Relaxed structures from a DFT study of these cases:
- solid Ir(cod)(C5H5); molecular crystal, 4 formula units per primitive cell, hypothetical packing copied from the Co analogue
- gaseous Ir(cod)(C5H5); 4 formula units per primitive cell, hypothetical packing copied from the Co analogue

They can include metastable forms, forms that only their symmetry keeps from distorting, and reference structures, such as a clean host or a free molecule. Many lattices were held, and may come from another functional.

The crystal (IrC13H17), relaxed in rev-vdW-DF2 with the lattice free:
{"group": "P2_1/c", "cell": {"a": 12.696, "b": 7.602, "c": 11.026, "beta": 102.23}, "sites": [["C", "4e", 0.0416, 0.7203, 0.62], ["C", "4e", 0.0529, 0.7354, 0.2497], ["C", "4e", 0.1152, 0.5818, 0.6118], ["C", "4e", 0.1303, 0.6464, 0.8221], ["C", "4e", 0.1713, 0.5381, 0.736], ["C", "4e", 0.2031, 0.0925, 0.6621], ["C", "4e", 0.2548, 0.0663, 0.7909], ["C", "4e", 0.2654, 0.1487, 0.5651], ["C", "4e", 0.3426, 0.659, 0.1117], ["C", "4e", 0.3597, 0.0231, 0.5597], ["C", "4e", 0.3757, 0.0969, 0.837], ["C", "4e", 0.3814, 0.7039, 0.2407], ["C", "4e", 0.4386, 0.576, 0.3385], ["H", "4e", 0.0064, 0.6356, 0.286], ["H", "4e", 0.0119, 0.2151, 0.4575], ["H", "4e", 0.1194, 0.1397, 0.6444], ["H", "4e", 0.1286, 0.5214, 0.5267], ["H", "4e", 0.1533, 0.6417, 0.9231], ["H", "4e", 0.2053, 0.0943, 0.8591], ["H", "4e", 0.2089, 0.1501, 0.4741], ["H", "4e", 0.2319, 0.0647, 0.2599], ["H", "4e", 0.2942, 0.2136, 0.0819], ["H", "4e", 0.3396, 0.7332, 0.5448], ["H", "4e", 0.3688, 0.0085, 0.4628], ["H", "4e", 0.3909, 0.1535, 0.931], ["H", "4e", 0.4045, 0.1962, 0.7785], ["H", "4e", 0.4057, 0.6585, 0.7602], ["H", "4e", 0.4369, 0.0787, 0.6107], ["H", "4e", 0.4453, 0.6399, 0.4297], ["H", "4e", 0.4773, 0.0517, 0.1715], ["Ir", "4e", 0.2116, 0.6794, 0.2038]]}

A free molecule (13 C, 17 H and 1 Ir atoms), relaxed in rev-vdW-DF2:
31
pbc="F F F"
H 0.587 -2.918 -0.38
H 2.262 -2.436 -0.598
H -1.691 -2.525 -1.497
H -2.63 -1.045 -1.257
H 1.206 -2.528 1.902
H 2.401 -1.309 1.44
H -2.677 -1.835 0.938
H -1.125 -2.655 0.826
H 1.577 -0.582 -1.867
H -0.733 -0.229 -2.456
H 0.709 0.034 2.465
H -1.634 0.031 1.907
H -0.011 2.499 -2.489
H 2.353 2.479 -1.166
H -2.006 2.856 -0.669
H 1.836 2.716 1.472
H -0.849 2.911 1.794
C 1.283 -2.073 -0.249
C -1.688 -1.546 -0.976
C 1.377 -1.662 1.23
C -1.651 -1.725 0.551
C 0.838 -0.897 -1.121
C -0.546 -0.675 -1.47
C 0.427 -0.524 1.561
C -0.979 -0.532 1.231
C 0.111 2.567 -1.41
C 1.371 2.581 -0.712
C -0.947 2.749 -0.452
C 1.098 2.707 0.673
C -0.332 2.783 0.845
Ir 0.066 0.783 -0.067

A free molecule (13 C, 17 H and 1 Ir atoms), relaxed in rev-vdW-DF2:
31
pbc="F F F"
H 0.694 -2.913 -0.188
H 2.372 -2.405 -0.058
H -1.299 -2.582 -1.769
H -2.288 -1.115 -1.764
H 0.813 -2.472 2.164
H 2.061 -1.24 1.939
H -2.788 -1.867 0.387
H -1.237 -2.66 0.623
H 1.946 -0.585 -1.481
H -0.192 -0.285 -2.552
H 0.172 0.09 2.555
H -2.001 0.034 1.516
H 2.481 2.502 -0.804
H 1.541 2.751 1.714
H 0.364 2.484 -2.493
H -1.165 2.905 1.593
H -1.904 2.821 -1.027
C 1.336 -2.053 0.069
C -1.42 -1.594 -1.28
C 1.11 -1.615 1.526
C -1.705 -1.745 0.224
C 1.07 -0.901 -0.901
C -0.212 -0.711 -1.54
C 0.096 -0.489 1.625
C -1.209 -0.528 1.005
C 1.437 2.594 -0.516
C 0.943 2.725 0.806
C 0.308 2.563 -1.41
C -0.499 2.778 0.742
C -0.893 2.731 -0.639
Ir 0.068 0.783 -0.068
